Relaxed structures from a DFT study of these cases:
- the reaction Ti(OCH3)2* + CH3OH(g) → Ti(OCH3)3* + H* (on O) at a top Ti atom (originally bonded to 5 O) on bare anatase TiO2(101)
- a top Ti atom (originally bonded to 5 O) carrying 2 OCH3 (the surface has 2 H on its O atoms) on bare anatase TiO2(101)
- a top Ti atom (originally bonded to 5 O) carrying 3 OCH3 (the surface has 3 H on its O atoms) on bare anatase TiO2(101)

They can include metastable forms and reference structures, such as a clean host or a free molecule. Learned potentials proposed many of the starting structures, and made any amorphous part.

A slab (C3H12O131Ti64), relaxed in r2SCAN+rVV10 with the first 48 atoms held:
210
Lattice="12.7285 0 0 -3.7716 12.1569 0 0 0 32.5" pbc="T T F"
O 11.499 0.903 6
O 6.255 2.423 6
O 1.01 3.942 6
O 8.494 5.462 6
O 3.249 6.982 6
O -1.995 8.501 6
O 5.488 10.021 6
O 0.244 11.54 6
O 8.688 0.63 6.66
O 3.443 2.15 6.66
O 10.927 3.67 6.66
O 5.682 5.189 6.66
O 0.438 6.709 6.66
O 7.922 8.229 6.66
O 2.677 9.748 6.66
O -2.568 11.268 6.66
Ti 2.732 0.33 6.878
Ti 10.216 1.849 6.878
Ti 4.971 3.369 6.878
Ti -0.273 4.889 6.878
Ti 7.211 6.408 6.878
Ti 1.966 7.928 6.878
Ti 9.45 9.448 6.878
Ti 4.205 10.967 6.878
Ti 12.449 0.203 7.408
O 1.151 1.494 7.402
Ti 7.205 1.722 7.408
O 8.635 3.014 7.402
Ti 1.96 3.242 7.408
O 3.39 4.533 7.402
Ti 9.444 4.762 7.408
O -1.854 6.053 7.402
Ti 4.199 6.281 7.408
O 5.63 7.573 7.402
Ti -1.045 7.801 7.408
O 0.385 9.092 7.402
Ti 6.439 9.32 7.408
O 7.869 10.612 7.402
Ti 1.194 10.84 7.408
O 2.624 12.132 7.402
O 10.98 1.286 8.378
O 5.735 2.806 8.378
O 0.491 4.326 8.378
O 7.974 5.845 8.378
O 2.73 7.365 8.378
O -2.515 8.884 8.378
O 4.969 10.404 8.378
O -0.276 11.924 8.378
O 7.546 1.472 9.447
O 9.784 4.512 9.446
O -0.704 7.55 9.448
O 2.308 2.985 9.458
O 4.542 6.027 9.451
O 6.784 9.07 9.45
O 1.538 10.587 9.456
O -3.701 12.105 9.458
Ti 11.401 0.979 10.321
Ti 6.134 2.509 10.318
Ti 0.908 4.015 10.321
Ti 8.374 5.551 10.32
Ti 3.13 7.068 10.322
Ti -2.113 8.592 10.318
Ti 5.371 10.11 10.322
Ti 0.14 11.618 10.307
O 4.699 1.224 10.381
O -0.542 2.742 10.382
O 6.932 4.268 10.377
O 1.695 5.78 10.383
O 9.172 7.308 10.376
O 3.933 8.823 10.383
O -1.311 10.343 10.381
O 6.177 11.862 10.383
O 2.376 0.592 10.944
O 9.859 2.114 10.919
O 4.612 3.631 10.94
O -0.632 5.151 10.92
O 6.85 6.674 10.939
O 1.607 8.189 10.927
O 9.093 9.713 10.94
O 3.849 11.232 10.927
Ti 8.437 0.826 10.98
Ti 3.188 2.33 11.017
Ti 10.67 3.859 10.978
Ti 5.42 5.381 10.986
Ti 0.177 6.891 10.981
Ti 7.661 8.423 10.986
Ti 2.432 9.929 11.023
Ti -2.815 11.458 11.016
O 6.993 1.883 11.842
O 9.23 4.92 11.84
O 3.99 6.443 11.847
O -1.26 7.957 11.843
O 6.224 9.473 11.846
O 0.976 11.002 11.843
O 12.25 0.359 11.852
O 1.753 3.388 11.852
O 8.766 0.579 12.941
O 10.999 3.617 12.941
O 0.511 6.65 12.942
O 3.536 2.083 12.988
O 5.754 5.127 12.96
O 8.003 8.179 12.96
O 2.75 9.695 12.967
O -2.475 11.2 12.988
Ti 12.609 0.094 13.816
Ti 7.315 1.638 13.792
Ti 2.111 3.123 13.816
Ti 9.559 4.678 13.797
Ti 4.307 6.187 13.812
Ti -0.93 7.722 13.793
Ti 6.562 9.246 13.812
Ti 1.329 10.742 13.766
O 5.9 0.343 13.875
O 0.673 1.846 13.882
O 8.125 3.393 13.861
O 2.894 4.888 13.865
O 10.361 6.428 13.861
O 5.142 7.932 13.902
O -0.113 9.457 13.875
O 7.384 10.981 13.865
O 11.07 1.232 14.394
O 0.569 4.256 14.395
O 8.049 5.791 14.438
O 2.804 7.296 14.42
O 5.058 10.354 14.42
O -0.194 11.863 14.448
O 5.822 2.739 14.465
Ti -0.868 2.982 14.453
Ti 6.602 4.509 14.476
Ti 1.359 6.002 14.455
Ti 8.845 7.552 14.476
O -2.424 8.822 14.465
Ti 5.864 12.117 14.454
Ti 4.388 1.439 14.562
Ti 3.648 9.033 14.57
Ti -1.608 10.577 14.563
O 8.223 1.003 15.325
O 10.45 4.021 15.329
O -0.056 7.044 15.326
O 2.161 10.128 15.335
O 2.967 2.506 15.376
O 5.177 5.539 15.357
O 7.438 8.608 15.357
O -3.048 11.617 15.377
O -0.471 2.689 16.41
O 6.985 4.241 16.437
O 1.728 5.695 16.411
O 9.215 7.267 16.438
O 3.967 8.798 16.45
O 6.268 11.856 16.41
O 4.758 1.134 16.509
O -1.206 10.313 16.511
H 5.525 7.65 16.827
Ti 2.642 9.775 17.189
Ti 8.499 0.732 17.32
Ti 0.285 6.86 17.321
O 6.223 7.136 17.288
O 1.096 8.558 17.314
O 3.346 11.612 17.312
O 1.891 0.949 17.421
Ti 3.34 2.202 17.394
O 9.331 2.521 17.352
Ti 10.78 3.778 17.353
O 4.092 4.012 17.396
Ti 5.493 5.256 17.408
O -1.178 5.535 17.351
Ti 7.802 8.389 17.408
O 8.575 10.096 17.397
Ti -2.647 11.351 17.396
Ti 0.283 2.134 17.917
Ti 7.786 3.663 17.907
Ti 2.403 5.092 17.938
Ti 10.003 6.672 17.908
Ti 7.043 11.389 17.937
Ti 5.575 0.601 18.12
O 7.072 1.855 18.137
O -1.209 7.89 18.14
Ti -0.454 9.692 18.122
O 12.338 0.334 18.189
O 1.802 3.31 18.188
O 9.294 4.873 18.162
O 3.958 6.226 18.343
O 6.42 9.568 18.342
O 1.096 10.915 18.258
H 3.865 7.171 18.536
H 5.491 9.377 18.535
O 9.465 0.089 18.782
O 11.723 3.083 18.781
O 6.489 4.64 18.797
O 1.184 6.126 18.783
O 8.685 7.621 18.797
O 4.247 1.621 18.861
O -1.823 10.657 18.862
O 3.18 9.38 19.016
O 0.33 9.328 20.03
O 2.387 12.122 20.027
Ti 2.035 10.227 20.074
H 7.828 0.953 20.729
H -0.112 7.442 20.74
C 6.775 0.815 20.988
H 6.264 1.78 20.984
C -0.292 8.489 20.996
H -1.366 8.69 21
O 2.534 9.861 21.741
H 6.696 0.365 21.978
H 0.121 8.702 21.983
H 4.079 8.675 22.39
C 3.279 9.306 22.786
H 2.63 8.7 23.424
H 3.719 10.102 23.392

A slab (C3H12O131Ti64), relaxed in r2SCAN+rVV10 with the first 48 atoms held:
210
Lattice="12.7285 0 0 -3.7716 12.1569 0 0 0 32.5" pbc="T T F"
O 11.499 0.903 6
O 6.255 2.423 6
O 1.01 3.942 6
O 8.494 5.462 6
O 3.249 6.982 6
O -1.995 8.501 6
O 5.488 10.021 6
O 0.244 11.54 6
O 8.688 0.63 6.66
O 3.443 2.15 6.66
O 10.927 3.67 6.66
O 5.682 5.189 6.66
O 0.438 6.709 6.66
O 7.922 8.229 6.66
O 2.677 9.748 6.66
O -2.568 11.268 6.66
Ti 2.732 0.33 6.878
Ti 10.216 1.849 6.878
Ti 4.971 3.369 6.878
Ti -0.273 4.889 6.878
Ti 7.211 6.408 6.878
Ti 1.966 7.928 6.878
Ti 9.45 9.448 6.878
Ti 4.205 10.967 6.878
Ti 12.449 0.203 7.408
O 1.151 1.494 7.402
Ti 7.205 1.722 7.408
O 8.635 3.014 7.402
Ti 1.96 3.242 7.408
O 3.39 4.533 7.402
Ti 9.444 4.762 7.408
O -1.854 6.053 7.402
Ti 4.199 6.281 7.408
O 5.63 7.573 7.402
Ti -1.045 7.801 7.408
O 0.385 9.092 7.402
Ti 6.439 9.32 7.408
O 7.869 10.612 7.402
Ti 1.194 10.84 7.408
O 2.624 12.132 7.402
O 10.98 1.286 8.378
O 5.735 2.806 8.378
O 0.491 4.326 8.378
O 7.974 5.845 8.378
O 2.73 7.365 8.378
O -2.515 8.884 8.378
O 4.969 10.404 8.378
O -0.276 11.924 8.378
O 7.545 1.473 9.448
O 9.783 4.511 9.446
O -0.704 7.551 9.446
O 2.308 2.984 9.461
O 4.543 6.025 9.454
O 6.783 9.072 9.452
O 1.539 10.586 9.459
O -3.701 12.105 9.457
Ti 11.396 0.985 10.319
Ti 6.134 2.511 10.318
Ti 0.922 3.999 10.311
Ti 8.377 5.546 10.32
Ti 3.138 7.063 10.321
Ti -2.116 8.594 10.308
Ti 5.375 10.111 10.322
Ti 0.128 11.63 10.309
O 4.701 1.22 10.386
O -0.544 2.741 10.379
O 6.932 4.269 10.383
O 1.696 5.779 10.378
O 9.172 7.31 10.377
O 3.931 8.826 10.378
O -1.307 10.342 10.385
O 6.173 11.864 10.38
O 2.379 0.588 10.941
O 9.859 2.113 10.923
O 4.613 3.632 10.942
O -0.634 5.153 10.919
O 6.848 6.674 10.935
O 1.61 8.191 10.927
O 9.095 9.713 10.939
O 3.846 11.231 10.931
Ti 8.435 0.826 10.984
Ti 10.675 3.863 10.984
Ti 5.422 5.382 11.005
Ti 0.186 6.876 10.972
Ti 7.661 8.417 10.993
Ti 2.429 9.926 10.997
Ti -2.822 11.458 11.016
Ti 3.2 2.329 11.059
O 12.248 0.357 11.848
O 6.986 1.881 11.844
O 1.744 3.389 11.85
O 9.23 4.923 11.839
O 3.987 6.45 11.848
O -1.259 7.961 11.837
O 6.217 9.48 11.848
O 0.986 10.999 11.854
O 8.751 0.574 12.942
O 10.994 3.619 12.941
O 0.52 6.664 12.938
O 3.524 2.082 12.988
O 5.751 5.136 12.973
O 7.992 8.177 12.95
O 2.759 9.684 12.986
O -2.477 11.213 12.991
Ti -0.94 7.742 13.744
Ti 12.598 0.107 13.813
Ti 7.304 1.643 13.794
Ti 2.127 3.088 13.801
Ti 9.565 4.669 13.8
Ti 4.333 6.183 13.82
Ti 6.565 9.255 13.809
Ti 1.294 10.777 13.76
O 7.365 10.988 13.847
O 5.896 0.334 13.9
O 0.668 1.844 13.878
O 8.13 3.384 13.875
O 2.896 4.892 13.852
O 10.385 6.424 13.867
O 5.125 7.952 13.881
O -0.114 9.467 13.875
O 11.061 1.242 14.366
O 5.813 2.75 14.433
O 0.556 4.265 14.36
O 8.049 5.793 14.398
Ti 1.386 5.966 14.428
O -2.431 8.826 14.419
Ti -0.867 2.988 14.467
Ti 6.614 4.505 14.518
O 2.821 7.294 14.477
Ti 8.854 7.539 14.468
Ti 3.626 9.029 14.507
O 5.056 10.345 14.487
O -0.191 11.855 14.481
Ti 5.852 12.12 14.454
Ti -1.632 10.58 14.572
Ti 4.413 1.439 14.695
O 8.191 0.98 15.333
O 10.449 4.025 15.332
O -0.029 7.103 15.326
O 7.466 8.626 15.334
O 2.928 2.491 15.376
O 5.173 5.566 15.363
O 2.167 10.106 15.367
O -3.067 11.614 15.382
O -0.463 2.702 16.411
O 6.993 4.247 16.421
O 1.68 5.644 16.378
O 9.211 7.231 16.401
O 6.317 11.949 16.382
O 4.781 1.218 16.52
O 3.962 8.803 16.544
O -1.268 10.253 16.501
H 3.976 7.911 16.946
Ti 0.177 6.77 17.18
Ti 2.488 10.024 17.227
Ti 8.539 0.815 17.333
O 9.33 2.521 17.345
O 4.051 3.978 17.328
O 6.453 6.997 17.325
Ti 7.704 8.294 17.334
O 1.866 0.959 17.392
Ti 3.342 2.192 17.394
Ti 10.765 3.744 17.382
O -1.135 5.491 17.371
Ti 5.468 5.452 17.428
Ti -2.696 11.344 17.409
O 3.396 11.577 17.422
O 8.594 10.131 17.471
O 1.211 8.453 17.578
H 5.396 9.35 17.583
Ti 2.556 5.069 17.833
Ti 0.317 2.15 17.918
Ti 7.706 3.714 17.936
Ti 9.952 6.691 17.918
O 6.282 9.558 17.948
Ti 7.064 11.377 17.871
O -1.215 7.873 17.996
O 0.997 10.961 18
O 7.074 1.873 18.109
O 3.919 6.312 18.123
Ti -0.492 9.712 18.1
O 12.344 0.352 18.194
O 1.8 3.332 18.23
O 9.294 4.869 18.158
Ti 5.59 0.599 18.4
O 9.489 0.094 18.762
O 11.703 3.061 18.787
O 6.42 4.636 18.813
O 1.23 6.209 18.799
O 8.719 7.655 18.784
O 4.166 1.574 18.907
O -1.758 10.682 18.892
O 3.086 9.244 19.057
Ti 1.779 7.896 19.476
H 4.569 10.548 19.642
O 0.333 8.979 19.995
C 4.076 9.65 20.007
O 6.224 0.146 20.051
H 4.814 8.854 20.12
H 7.162 0.181 20.263
O 2.563 7.323 20.958
H 3.599 9.856 20.967
H 4.379 6.377 21.095
H 0.871 10.676 21.059
C 0.255 9.782 21.181
H -0.786 10.071 21.324
C 3.451 6.495 21.661
H 2.995 5.513 21.808
H 0.6 9.198 22.036
H 3.674 6.934 22.637

A slab (C3H12O131Ti64), relaxed in r2SCAN+rVV10 with the first 48 atoms held:
210
Lattice="12.7285 0 0 -3.7716 12.1569 0 0 0 32.5" pbc="T T F"
O 11.499 0.903 6
O 6.255 2.423 6
O 1.01 3.942 6
O 8.494 5.462 6
O 3.249 6.982 6
O -1.995 8.501 6
O 5.488 10.021 6
O 0.244 11.54 6
O 8.688 0.63 6.66
O 3.443 2.15 6.66
O 10.927 3.67 6.66
O 5.682 5.189 6.66
O 0.438 6.709 6.66
O 7.922 8.229 6.66
O 2.677 9.748 6.66
O -2.568 11.268 6.66
Ti 2.732 0.33 6.878
Ti 10.216 1.849 6.878
Ti 4.971 3.369 6.878
Ti -0.273 4.889 6.878
Ti 7.211 6.408 6.878
Ti 1.966 7.928 6.878
Ti 9.45 9.448 6.878
Ti 4.205 10.967 6.878
Ti 12.449 0.203 7.408
O 1.151 1.494 7.402
Ti 7.205 1.722 7.408
O 8.635 3.014 7.402
Ti 1.96 3.242 7.408
O 3.39 4.533 7.402
Ti 9.444 4.762 7.408
O -1.854 6.053 7.402
Ti 4.199 6.281 7.408
O 5.63 7.573 7.402
Ti -1.045 7.801 7.408
O 0.385 9.092 7.402
Ti 6.439 9.32 7.408
O 7.869 10.612 7.402
Ti 1.194 10.84 7.408
O 2.624 12.132 7.402
O 10.98 1.286 8.378
O 5.735 2.806 8.378
O 0.491 4.326 8.378
O 7.974 5.845 8.378
O 2.73 7.365 8.378
O -2.515 8.884 8.378
O 4.969 10.404 8.378
O -0.276 11.924 8.378
O 7.546 1.469 9.449
O 2.306 2.993 9.446
O -0.702 7.55 9.449
O 1.537 10.587 9.449
O -3.71 12.104 9.445
O 9.782 4.513 9.454
O 4.549 6.026 9.457
O 6.788 9.064 9.458
Ti 11.382 0.986 10.32
Ti 6.141 2.508 10.322
Ti 0.896 4.029 10.32
Ti 8.378 5.55 10.322
Ti 3.143 7.064 10.315
Ti -2.111 8.587 10.322
Ti 5.38 10.097 10.316
Ti 0.135 11.622 10.325
O 4.699 1.228 10.378
O -0.549 2.746 10.381
O 6.938 4.266 10.381
O 1.698 5.784 10.383
O 9.177 7.304 10.383
O 3.935 8.82 10.381
O -1.313 10.342 10.378
O 6.173 11.858 10.383
O 2.372 0.596 10.92
O 9.856 2.113 10.921
O 4.616 3.633 10.943
O -0.632 5.153 10.919
O 6.854 6.672 10.944
O 1.609 8.189 10.929
O 9.092 9.709 10.943
O 3.848 11.229 10.928
Ti 8.429 0.816 10.987
Ti 3.184 2.339 10.982
Ti 10.671 3.858 10.988
Ti 5.432 5.374 11.01
Ti 0.183 6.901 10.985
Ti 7.669 8.416 11.016
Ti 2.417 9.94 10.994
Ti -2.823 11.46 10.981
O 12.242 0.358 11.839
O 6.998 1.883 11.845
O 1.749 3.395 11.84
O 3.999 6.437 11.847
O -1.257 7.952 11.846
O 6.228 9.467 11.847
O 0.985 11.001 11.845
O 9.224 4.927 11.857
O 8.772 0.582 12.948
O 3.518 2.08 12.948
O 10.997 3.622 12.94
O 2.751 9.689 12.949
O -2.475 11.218 12.945
O 5.782 5.131 12.992
O 0.502 6.635 12.951
O 8.002 8.157 12.997
Ti 12.584 0.102 13.801
Ti 7.334 1.623 13.804
Ti 2.094 3.147 13.806
Ti 9.547 4.69 13.805
Ti 4.328 6.171 13.789
Ti -0.916 7.72 13.804
Ti 6.581 9.225 13.797
Ti 1.35 10.729 13.828
O 5.917 0.329 13.873
O 0.668 1.853 13.859
O 8.13 3.389 13.901
O 2.893 4.891 13.852
O 10.37 6.425 13.911
O 5.149 7.92 13.9
O -0.095 9.452 13.863
O 7.39 10.971 13.865
O 11.068 1.22 14.391
O 5.814 2.733 14.406
Ti -0.86 2.973 14.439
O 0.575 4.259 14.412
O 2.806 7.293 14.389
O -2.423 8.839 14.399
O 5.054 10.351 14.373
O -0.18 11.859 14.41
Ti 4.377 1.454 14.467
O 8.063 5.779 14.539
Ti 1.373 6.023 14.47
Ti 3.637 9.041 14.471
Ti -1.622 10.588 14.467
Ti 5.855 12.09 14.472
Ti 6.614 4.476 14.564
Ti 8.875 7.55 14.579
O 8.217 0.976 15.343
O 2.988 2.515 15.346
O 10.453 4.003 15.322
O -0.011 7.09 15.346
O -3.027 11.619 15.34
O 5.142 5.517 15.363
O 7.416 8.629 15.376
O 2.223 10.081 15.36
O 4.775 1.145 16.418
O -0.494 2.669 16.387
O 1.753 5.697 16.432
O 4.008 8.775 16.394
O -1.192 10.295 16.416
O 6.253 11.803 16.418
O 6.845 4.129 16.517
O 9.297 7.433 16.484
H 4.763 8.252 16.734
O 6.167 7.135 17.171
O 1.87 0.98 17.344
Ti 10.756 3.81 17.303
Ti 5.524 5.449 17.321
O -1.171 5.577 17.312
Ti 8.561 0.67 17.37
Ti 3.324 2.24 17.38
O 9.287 2.518 17.386
Ti 0.339 6.827 17.373
Ti 7.553 8.376 17.365
O 1.177 8.531 17.443
Ti 2.642 9.768 17.404
O 8.645 10.102 17.376
Ti -2.687 11.355 17.376
O 3.385 11.557 17.408
O 4.081 4.006 17.457
Ti 5.524 0.55 17.914
Ti 0.262 2.112 17.895
O 9.231 4.943 17.884
Ti 2.452 5.054 17.947
Ti 10.112 6.711 17.93
Ti -0.427 9.752 17.918
Ti 7.07 11.253 17.932
Ti 7.772 3.512 18.003
O 12.362 0.316 18.205
O 7.036 1.777 18.169
O 1.791 3.29 18.195
O -1.151 7.932 18.171
O 1.104 10.907 18.156
O 6.427 9.546 18.266
O 3.962 6.241 18.366
H 3.839 7.181 18.607
O 11.697 3.123 18.727
O 9.526 0.091 18.791
O 4.254 1.502 18.795
O 6.684 5.046 18.779
O 1.185 6.072 18.806
O 8.36 7.361 18.778
O -1.705 10.676 18.801
O 3.547 9.149 18.875
H 4.501 9.362 18.895
Ti 8.187 5.722 19.806
O 8.28 3.742 19.994
O 10.136 6.034 19.952
H 9.336 1.995 20.33
C 9.238 2.998 20.748
H 10.213 3.487 20.715
H -0.938 6.877 20.83
H -2.404 7.889 20.887
C -2.022 6.864 20.96
O 7.596 6.397 21.325
H 7.386 8.441 21.255
H 8.885 2.932 21.78
H 10.463 6.463 21.947
C 7.21 7.604 21.937
H 6.148 7.56 22.187
H 7.787 7.75 22.853
